Relaxed surfaces of MgIn (I41/a)

Miller indices refer to the conventional cell with roughly a = 11.5 Å, c = 5.8 Å. A slab's termination, or an adsorbate's site, needn't be the most stable one. Unless it was free, the lattice is the bulk crystal's, which may come from another functional.

A (110) slab (16 In and 16 Mg atoms), relaxed in r2SCAN:
32
Lattice="5.7879 0 0 2.894 8.1429 0 0 0 29.6596" pbc="T T F"
In 7.862 7.823 7.442
Mg 2.069 0.128 7.563
In 3.726 5.426 8.234
Mg 5.181 2.548 8.617
In 2.231 2.942 8.831
Mg 6.509 5.703 9.183
In 3.491 0.517 10.192
Mg 3.551 7.667 10.362
Mg 3.737 4.515 11.226
In 6.578 3.648 11.433
Mg 6.41 6.546 12.398
In 5.11 1.302 12.484
Mg 2.285 1.524 13.206
In 3.6 6.83 13.243
In 2.16 4.418 14.062
Mg 4.975 3.664 14.3
Mg 4.975 0.407 15.36
In 5.054 7.796 15.598
In 6.494 5.385 16.416
Mg 2.285 2.547 16.454
In 5.11 2.77 17.175
Mg 3.516 5.668 17.261
In 0.791 0.423 18.227
Mg 6.631 7.699 18.433
Mg 6.445 4.547 19.298
In 3.491 3.554 19.467
Mg 3.615 6.512 20.476
In 2.231 1.129 20.828
Mg 5.181 1.524 21.043
In 6.62 6.788 21.426
Mg 2.069 3.944 22.096
In 4.968 4.391 22.217

A (100) slab (16 In and 16 Mg atoms), relaxed in r2SCAN with the first 16 atoms held:
32
Lattice="5.7879 0 0 0 11.5158 0 0 0 24.3061" pbc="T T F"
In 5.059 4.067 9.898
In 0.729 9.825 9.898
Mg 2.077 3.654 10.695
Mg 3.711 9.412 10.695
In 2.175 0.623 10.965
In 3.612 6.381 10.965
Mg 5.158 1.421 11.378
Mg 0.63 7.179 11.378
Mg 5.158 4.337 12.928
Mg 0.63 10.095 12.928
In 2.175 5.134 13.341
In 3.612 10.892 13.341
Mg 2.077 2.104 13.611
Mg 3.711 7.862 13.611
In 5.059 1.691 14.409
In 0.729 7.449 14.409
In 0.378 5.299 7.293
In 5.41 11.057 7.293
Mg 3.243 4.766 7.654
Mg 2.545 10.524 7.654
Mg 0.885 2.295 7.903
Mg 4.903 8.053 7.903
In 3.698 1.708 8.556
In 2.09 7.466 8.556
In 3.698 4.05 15.75
In 2.09 9.808 15.75
Mg 0.885 3.463 16.403
Mg 4.903 9.221 16.403
Mg 3.243 0.991 16.652
Mg 2.545 6.749 16.652
In 0.378 0.459 17.014
In 5.41 6.216 17.014

A (130) slab (24 In and 24 Mg atoms), relaxed in r2SCAN with the first 20 atoms held:
48
Lattice="5.7879 0 0 2.894 18.2081 0 0 0 25.6499" pbc="T T F"
Mg 0.817 4.745 10.73
Mg 5.158 11.561 10.812
Mg 5.158 1.184 11.197
Mg 6.605 8.001 11.278
In 3.622 8.888 11.418
In 2.175 11.421 11.699
In 3.612 14.07 12.13
In 7.953 16.603 12.411
Mg 3.524 6.099 12.632
Mg 4.971 17.49 12.551
Mg 6.418 13.93 13.017
Mg 2.077 2.539 13.099
In 5.059 3.426 13.239
In 6.506 5.959 13.52
In 5.069 8.608 13.951
In 6.516 11.141 14.232
Mg 3.711 12.028 14.372
Mg 5.158 0.636 14.453
Mg 2.264 8.468 14.838
Mg 3.711 15.284 14.92
In 0.965 1.429 7.507
Mg 2.293 4.098 7.831
In 5.165 4.065 7.947
Mg 3.916 1.17 8
In 6.618 6.753 8.366
In 5.076 9.298 8.653
Mg 2.144 9.772 8.973
Mg 3.413 17.06 9.129
Mg 3.682 6.628 9.249
In 4.734 14.283 9.294
Mg 7.588 13.904 9.755
In 6.368 16.81 9.844
In 2.111 1.326 10.359
In 3.656 3.835 10.62
In 6.55 16.192 15.034
In 2.117 0.502 15.284
In 3.47 3.221 15.802
Mg 4.691 6.135 15.897
In 1.835 5.736 16.353
Mg 6.573 13.402 16.387
Mg 0.516 2.963 16.52
Mg 5.034 10.254 16.68
In 2.176 10.728 16.999
In 3.723 13.272 17.276
Mg 3.916 0.642 17.647
In 8.057 15.959 17.71
Mg 5.185 15.923 17.829
In 0.965 0.388 18.137

A (310) slab (24 In and 24 Mg atoms), relaxed in r2SCAN with the first 20 atoms held:
48
Lattice="5.7879 0 0 2.894 18.2081 0 0 0 26.63" pbc="T T F"
In 6.516 9.995 11.437
In 0.718 2.788 11.474
In 3.612 13.599 11.514
In 3.622 6.393 11.551
Mg 3.524 3.414 12.119
Mg 6.605 5.748 12.177
Mg 7.865 16.102 12.632
Mg 2.264 0.228 12.69
In 5.069 0.854 13.335
In 5.069 8.251 13.295
In 5.059 15.457 13.258
In 2.165 11.855 13.372
Mg 2.264 8.876 13.94
Mg 4.971 11.211 13.998
Mg 0.817 3.356 14.453
Mg 3.524 5.69 14.511
In 3.622 2.711 15.079
In 6.506 13.713 15.116
In 6.506 6.316 15.156
In 3.622 17.317 15.193
Mg 6.684 17.987 7.639
In 3.33 2.916 7.699
In 3.763 17.295 7.782
Mg 0.405 2.236 7.99
Mg 2.03 5.337 9.095
In 5.019 4.608 9.544
In 2.431 8.354 9.46
Mg 5.372 7.777 9.617
In 7.924 15.456 9.579
In 2.374 1.007 9.905
Mg 5.122 16.157 10.282
Mg 5.208 0.202 10.431
Mg 3.713 10.551 10.997
Mg 6.435 13.19 11.083
Mg 3.542 14.124 15.554
Mg 6.607 16.766 15.631
Mg 5.218 8.906 16.192
Mg 2.239 11.148 16.338
In 2.387 8.086 16.723
Mg 5.364 1.319 17.014
In 5.014 4.504 17.078
In 5.041 11.855 17.053
In 2.423 0.753 17.172
Mg 2.026 3.772 17.528
Mg 6.196 6.866 18.633
In 6.67 10.018 18.841
In 3.331 6.181 18.938
Mg 3.8 9.323 18.986
